Relaxed structures from a DFT study of perovskite SrTiO3 with 1 Hf for Ti in 4 formula units; (001) film at -2% biaxial strain

They can include metastable forms, forms that only their symmetry keeps from distorting, and reference structures, such as a clean host or a free molecule. Many lattices were held, and may come from another functional. Learned potentials proposed many of the starting structures, and made any amorphous part.

A crystal, started in the perovskite structure (HfSr4Ti3O12), relaxed in PBEsol while clamped as a (001) film:
{"group": "P4", "cell": {"a": 5.463, "c": 8.064}, "sites": [["Hf", "1a", 0, 0, 0.7524], ["O", "1a", 0, 0, 0.0118], ["O", "1a", 0, 0, 0.4973], ["O", "1b", 0.5, 0.5, 0.0112], ["O", "1b", 0.5, 0.5, 0.5056], ["O", "4d", 0.2025, 0.3138, 0.7561], ["O", "4d", 0.2257, 0.7256, 0.2558], ["Sr", "2c", 0, 0.5, 0.0085], ["Sr", "2c", 0, 0.5, 0.4915], ["Ti", "1a", 0, 0, 0.2524], ["Ti", "1b", 0.5, 0.5, 0.2402], ["Ti", "1b", 0.5, 0.5, 0.7373]]}

A crystal, started in the perovskite structure (HfSr4Ti3O12), relaxed in r2SCAN+rVV10 while clamped as a (001) film:
{"group": "P4", "cell": {"a": 5.468, "c": 8.071}, "sites": [["Hf", "1a", 0, 0, 0.7525], ["O", "1a", 0, 0, 0.0116], ["O", "1a", 0, 0, 0.4973], ["O", "1b", 0.5, 0.5, 0.0114], ["O", "1b", 0.5, 0.5, 0.5057], ["O", "4d", 0.2044, 0.3116, 0.7558], ["O", "4d", 0.2298, 0.7296, 0.2556], ["Sr", "2c", 0, 0.5, 0.0086], ["Sr", "2c", 0, 0.5, 0.4916], ["Ti", "1a", 0, 0, 0.2525], ["Ti", "1b", 0.5, 0.5, 0.2406], ["Ti", "1b", 0.5, 0.5, 0.7379]]}

A crystal, started in the perovskite structure (HfSr4Ti3O12), relaxed in LDA while clamped as a (001) film:
{"group": "P4", "cell": {"a": 5.409, "c": 7.99}, "sites": [["Hf", "1a", 0, 0, 0.7527], ["O", "1a", 0, 0, 0.0117], ["O", "1a", 0, 0, 0.4969], ["O", "1b", 0.5, 0.5, 0.0097], ["O", "1b", 0.5, 0.5, 0.5045], ["O", "4d", 0.1997, 0.3169, 0.7557], ["O", "4d", 0.2237, 0.7235, 0.2554], ["Sr", "2c", 0, 0.5, 0.0094], ["Sr", "2c", 0, 0.5, 0.4919], ["Ti", "1a", 0, 0, 0.2527], ["Ti", "1b", 0.5, 0.5, 0.2415], ["Ti", "1b", 0.5, 0.5, 0.7391]]}
